Relaxed surfaces of Ni3Ga3Al4 (Im-3m)

Miller indices refer to the conventional cell with roughly a = 8.4 Å. A slab's termination, or an adsorbate's site, needn't be the most stable one. Unless it was free, the lattice is the bulk crystal's, which may come from another functional.

A (110) slab (32 Al, 24 Ga and 24 Ni atoms), relaxed in RPBE:
80
Lattice="8.5238 0 0 0 12.0544 0 0 0 26.0344" pbc="T T F"
Ga 2.131 9.041 7.407
Ga 6.393 9.041 7.407
Ni 4.262 1.92 8.024
Ni 0 4.107 8.024
Ni 0 8.172 7.987
Ni 4.262 9.91 7.987
Al 1.34 6.152 8.113
Al 7.184 6.152 8.113
Al 2.922 11.93 8.113
Al 5.602 11.93 8.113
Ga 0 1.748 8.575
Ga 4.262 4.279 8.575
Ga 4.262 7.574 8.575
Ga 0 10.507 8.575
Ni 1.301 0.003 9.947
Ni 7.223 0.003 9.947
Ni 2.961 6.024 9.947
Ni 5.563 6.024 9.947
Al 2.876 1.897 9.996
Al 5.648 1.897 9.996
Al 1.386 4.131 9.996
Al 7.137 4.131 9.996
Al 1.36 7.971 10.094
Al 7.164 7.971 10.094
Al 2.902 10.111 10.094
Al 5.621 10.111 10.094
Ga 0 1.501 11.477
Ga 4.262 4.526 11.477
Ga 4.262 7.513 11.542
Ga 0 10.568 11.542
Al 2.894 0.01 11.933
Al 5.629 0.01 11.933
Al 1.367 6.017 11.933
Al 7.156 6.017 11.933
Ni 4.262 2.083 12.056
Ni 0 3.945 12.056
Ni 0 8.117 12.155
Ni 4.262 9.965 12.155
Ga 2.131 3.014 12.978
Ga 6.393 3.014 12.978
Ga 2.131 9.041 13.057
Ga 6.393 9.041 13.057
Ni 0 2.09 13.88
Ni 4.262 3.937 13.88
Ni 4.262 8.11 13.978
Ni 0 9.972 13.978
Al 2.894 6.037 14.101
Al 5.629 6.037 14.101
Al 1.367 12.045 14.101
Al 7.156 12.045 14.101
Ga 4.262 1.486 14.493
Ga 0 4.541 14.493
Ga 0 7.528 14.557
Ga 4.262 10.553 14.557
Al 1.36 1.944 15.94
Al 7.164 1.944 15.94
Al 2.902 4.083 15.94
Al 5.621 4.083 15.94
Al 2.876 7.924 16.039
Al 5.648 7.924 16.039
Al 1.386 10.158 16.039
Al 7.137 10.158 16.039
Ni 1.301 6.031 16.087
Ni 7.223 6.031 16.087
Ni 2.961 12.051 16.087
Ni 5.563 12.051 16.087
Ga 4.262 1.547 17.46
Ga 0 4.48 17.46
Ga 0 7.776 17.46
Ga 4.262 10.306 17.46
Al 1.34 0.125 17.921
Al 7.184 0.125 17.921
Al 2.922 5.902 17.921
Al 5.602 5.902 17.921
Ni 0 2.145 18.047
Ni 4.262 3.882 18.047
Ni 4.262 7.947 18.011
Ni 0 10.134 18.011
Ga 2.131 3.014 18.628
Ga 6.393 3.014 18.628

A (110) slab with H added as an adsorbate (32 Al, 24 Ga, 1 H and 24 Ni atoms), relaxed in RPBE with the first 42 atoms held:
81
Lattice="8.5238 0 0 0 12.0544 0 0 0 26.0344" pbc="T T F"
Ga 2.131 9.041 6.157
Ga 6.393 9.041 6.157
Ni 0 8.172 6.737
Ni 4.262 9.91 6.737
Ni 4.262 1.92 6.774
Ni 0 4.107 6.774
Al 1.34 6.152 6.863
Al 7.184 6.152 6.863
Al 2.922 11.93 6.863
Al 5.602 11.93 6.863
Ga 0 1.748 7.325
Ga 4.262 4.279 7.325
Ga 4.262 7.574 7.325
Ga 0 10.507 7.325
Ni 1.301 0.003 8.697
Ni 7.223 0.003 8.697
Al 2.876 1.897 8.746
Al 5.648 1.897 8.746
Al 1.386 4.131 8.746
Al 7.137 4.131 8.746
Ni 2.961 6.024 8.697
Ni 5.563 6.024 8.697
Al 1.36 7.971 8.844
Al 7.164 7.971 8.844
Al 2.902 10.111 8.844
Al 5.621 10.111 8.844
Ga 0 1.501 10.227
Ga 4.262 4.526 10.227
Ga 4.262 7.513 10.292
Ga 0 10.568 10.292
Al 2.894 0.01 10.683
Al 5.629 0.01 10.683
Al 1.367 6.017 10.683
Al 7.156 6.017 10.683
Ni 4.262 2.083 10.806
Ni 0 3.945 10.806
Ni 0 8.117 10.905
Ni 4.262 9.965 10.905
Ga 2.131 3.014 11.728
Ga 6.393 3.014 11.728
Ga 2.131 9.041 11.807
Ga 6.393 9.041 11.807
Ni 8.522 2.089 12.63
Ni 4.258 3.939 12.632
Ni 4.257 8.113 12.728
Ni 8.516 9.97 12.718
Al 5.632 6.043 12.849
Al 1.365 12.05 12.823
Al 2.896 6.034 12.859
Al 7.162 12.029 12.883
Ga 4.253 1.494 13.248
Ga 0.002 4.554 13.243
Ga 8.512 7.546 13.331
Ga 4.265 10.571 13.281
Al 1.335 1.894 14.708
Al 7.13 1.993 14.665
Al 2.876 4.056 14.689
Al 5.597 4.113 14.701
Ni 5.559 0 14.821
Ni 1.298 6.032 14.841
Al 2.858 7.937 14.78
Al 5.633 7.918 14.788
Al 7.157 10.116 14.847
Al 1.371 10.199 14.757
Ni 2.955 12.05 14.837
Ni 7.225 6.044 14.862
Ga 4.263 10.286 16.148
Ga 4.265 1.537 16.213
Ga 0.004 4.468 16.207
Ga 0.088 7.812 16.286
Al 7.239 0.123 16.577
Al 2.924 5.895 16.658
Al 5.605 5.907 16.694
Al 1.427 0.111 16.793
Ni 0.003 2.134 16.795
Ni 4.255 3.876 16.8
Ni 4.247 7.942 16.758
Ni 0.141 10.177 16.817
Ga 2.13 2.993 17.39
Ga 6.392 2.999 17.368
H 1.256 10.755 17.898

A (110) slab with H added as an adsorbate (32 Al, 24 Ga, 1 H and 24 Ni atoms), relaxed in RPBE with the first 42 atoms held:
81
Lattice="8.5238 0 0 0 12.0544 0 0 0 26.0344" pbc="T T F"
Ga 2.131 9.041 6.157
Ga 6.393 9.041 6.157
Ni 0 8.172 6.737
Ni 4.262 9.91 6.737
Ni 4.262 1.92 6.774
Ni 0 4.107 6.774
Al 1.34 6.152 6.863
Al 7.184 6.152 6.863
Al 2.922 11.93 6.863
Al 5.602 11.93 6.863
Ga 0 1.748 7.325
Ga 4.262 4.279 7.325
Ga 4.262 7.574 7.325
Ga 0 10.507 7.325
Ni 1.301 0.003 8.697
Ni 7.223 0.003 8.697
Al 2.876 1.897 8.746
Al 5.648 1.897 8.746
Al 1.386 4.131 8.746
Al 7.137 4.131 8.746
Ni 2.961 6.024 8.697
Ni 5.563 6.024 8.697
Al 1.36 7.971 8.844
Al 7.164 7.971 8.844
Al 2.902 10.111 8.844
Al 5.621 10.111 8.844
Ga 0 1.501 10.227
Ga 4.262 4.526 10.227
Ga 4.262 7.513 10.292
Ga 0 10.568 10.292
Al 2.894 0.01 10.683
Al 5.629 0.01 10.683
Al 1.367 6.017 10.683
Al 7.156 6.017 10.683
Ni 4.262 2.083 10.806
Ni 0 3.945 10.806
Ni 0 8.117 10.905
Ni 4.262 9.965 10.905
Ga 2.131 3.014 11.728
Ga 6.393 3.014 11.728
Ga 2.131 9.041 11.807
Ga 6.393 9.041 11.807
Ni 0 2.091 12.637
Ni 4.262 3.934 12.639
Ni 4.262 8.114 12.696
Ni 0 9.977 12.737
Al 2.895 6.04 12.848
Al 5.629 6.04 12.848
Al 1.375 12.047 12.862
Al 7.149 12.047 12.862
Ga 4.262 1.496 13.266
Ga 0 4.544 13.251
Ga 0 7.532 13.309
Ga 4.262 10.593 13.258
Al 1.365 1.954 14.698
Al 7.159 1.954 14.698
Al 2.901 4.103 14.707
Al 5.622 4.103 14.707
Ni 1.303 6.045 14.842
Ni 7.221 6.045 14.842
Al 2.894 7.933 14.765
Al 5.63 7.933 14.765
Al 1.384 10.156 14.803
Al 7.14 10.156 14.803
Ni 2.965 12.04 14.876
Ni 5.559 12.04 14.876
Ga 4.262 10.304 16.116
Ga 4.262 1.573 16.226
Ga 0 4.497 16.214
Ga 0 7.783 16.218
Al 1.333 0.136 16.688
Al 7.191 0.136 16.688
Al 2.927 5.951 16.68
Al 5.597 5.951 16.68
Ni 0 2.162 16.801
Ni 4.262 3.91 16.811
Ni 4.262 8.001 16.794
Ni 0 10.141 16.776
Ga 2.131 3.02 17.377
Ga 6.393 3.02 17.377
H 4.262 9.402 17.672

A (110) slab with H added as an adsorbate (32 Al, 24 Ga, 1 H and 24 Ni atoms), relaxed in RPBE with the first 42 atoms held:
81
Lattice="8.5238 0 0 0 12.0544 0 0 0 26.0344" pbc="T T F"
Ga 2.131 9.041 6.157
Ga 6.393 9.041 6.157
Ni 0 8.172 6.737
Ni 4.262 9.91 6.737
Ni 4.262 1.92 6.774
Ni 0 4.107 6.774
Al 1.34 6.152 6.863
Al 7.184 6.152 6.863
Al 2.922 11.93 6.863
Al 5.602 11.93 6.863
Ga 0 1.748 7.325
Ga 4.262 4.279 7.325
Ga 4.262 7.574 7.325
Ga 0 10.507 7.325
Ni 1.301 0.003 8.697
Ni 7.223 0.003 8.697
Al 2.876 1.897 8.746
Al 5.648 1.897 8.746
Al 1.386 4.131 8.746
Al 7.137 4.131 8.746
Ni 2.961 6.024 8.697
Ni 5.563 6.024 8.697
Al 1.36 7.971 8.844
Al 7.164 7.971 8.844
Al 2.902 10.111 8.844
Al 5.621 10.111 8.844
Ga 0 1.501 10.227
Ga 4.262 4.526 10.227
Ga 4.262 7.513 10.292
Ga 0 10.568 10.292
Al 2.894 0.01 10.683
Al 5.629 0.01 10.683
Al 1.367 6.017 10.683
Al 7.156 6.017 10.683
Ni 4.262 2.083 10.806
Ni 0 3.945 10.806
Ni 0 8.117 10.905
Ni 4.262 9.965 10.905
Ga 2.131 3.014 11.728
Ga 6.393 3.014 11.728
Ga 2.131 9.041 11.807
Ga 6.393 9.041 11.807
Ni 0 2.094 12.634
Ni 4.262 3.928 12.644
Ni 4.262 8.105 12.718
Ni 0 9.981 12.695
Al 1.367 12.045 12.848
Al 7.156 12.045 12.848
Al 2.893 6.036 12.853
Al 5.631 6.036 12.853
Ga 4.262 1.467 13.238
Ga 0 4.562 13.235
Ga 0 7.559 13.331
Ga 4.262 10.539 13.315
Al 1.368 1.947 14.683
Al 7.156 1.947 14.683
Al 2.902 4.097 14.704
Al 5.622 4.097 14.704
Ni 1.298 6.05 14.849
Ni 7.225 6.05 14.849
Al 2.879 7.934 14.784
Al 5.645 7.934 14.784
Al 1.364 10.155 14.773
Al 7.16 10.155 14.773
Ni 2.958 12.042 14.844
Ni 5.566 12.042 14.844
Ga 4.262 1.561 16.188
Ga 0 4.456 16.175
Ga 4.262 10.311 16.219
Ga 0 7.78 16.302
Al 1.345 0.111 16.684
Al 7.179 0.111 16.684
Al 2.921 5.913 16.68
Al 5.603 5.913 16.68
Ni 0 2.134 16.78
Ni 4.262 3.885 16.807
Ni 4.262 7.953 16.764
Ni 0 10.152 16.809
Ga 2.126 3.002 17.386
Ga 6.398 3.002 17.386
H 0 11.114 18.03

A (110) slab with CO added as an adsorbate (32 Al, 1 C, 24 Ga, 24 Ni and 1 O atoms), relaxed in RPBE with the first 42 atoms held:
82
Lattice="8.5238 0 0 0 12.0544 0 0 0 26.0344" pbc="T T F"
Ga 2.131 9.041 6.157
Ga 6.393 9.041 6.157
Ni 0 8.172 6.737
Ni 4.262 9.91 6.737
Ni 4.262 1.92 6.774
Ni 0 4.107 6.774
Al 1.34 6.152 6.863
Al 7.184 6.152 6.863
Al 2.922 11.93 6.863
Al 5.602 11.93 6.863
Ga 0 1.748 7.325
Ga 4.262 4.279 7.325
Ga 4.262 7.574 7.325
Ga 0 10.507 7.325
Ni 1.301 0.003 8.697
Ni 7.223 0.003 8.697
Al 2.876 1.897 8.746
Al 5.648 1.897 8.746
Al 1.386 4.131 8.746
Al 7.137 4.131 8.746
Ni 2.961 6.024 8.697
Ni 5.563 6.024 8.697
Al 1.36 7.971 8.844
Al 7.164 7.971 8.844
Al 2.902 10.111 8.844
Al 5.621 10.111 8.844
Ga 0 1.501 10.227
Ga 4.262 4.526 10.227
Ga 4.262 7.513 10.292
Ga 0 10.568 10.292
Al 2.894 0.01 10.683
Al 5.629 0.01 10.683
Al 1.367 6.017 10.683
Al 7.156 6.017 10.683
Ni 4.262 2.083 10.806
Ni 0 3.945 10.806
Ni 0 8.117 10.905
Ni 4.262 9.965 10.905
Ga 2.131 3.014 11.728
Ga 6.393 3.014 11.728
Ga 2.131 9.041 11.807
Ga 6.393 9.041 11.807
Ni 0 2.09 12.625
Ni 4.262 3.937 12.632
Ni 4.262 8.107 12.726
Ni 0 9.966 12.725
Al 2.894 6.033 12.856
Al 5.63 6.034 12.856
Al 1.364 12.036 12.858
Al 7.16 12.036 12.858
Ga 4.262 1.485 13.243
Ga 0 4.538 13.249
Ga 8.523 7.513 13.274
Ga 4.261 10.559 13.297
Al 1.361 1.946 14.686
Al 7.164 1.945 14.686
Al 2.902 4.08 14.695
Al 5.622 4.079 14.695
Al 2.876 7.928 14.783
Al 5.648 7.929 14.783
Al 1.362 10.157 14.81
Al 7.164 10.157 14.811
Ni 2.961 12.046 14.841
Ni 5.564 12.046 14.84
Ni 1.296 6.04 14.853
Ni 7.227 6.04 14.854
Ga 0.001 7.829 16.134
Ga 4.263 1.546 16.209
Ga 0 4.463 16.207
Ga 4.264 10.288 16.186
Al 1.343 0.119 16.675
Al 7.181 0.118 16.675
Al 2.925 5.893 16.675
Al 5.598 5.894 16.674
Ni 0 2.134 16.789
Ni 4.262 3.872 16.799
Ni 4.262 7.937 16.757
Ni 0.002 10.12 16.935
Ga 2.129 2.993 17.392
Ga 6.395 2.993 17.394
C 0.011 9.885 18.703
O 0.018 9.753 19.857
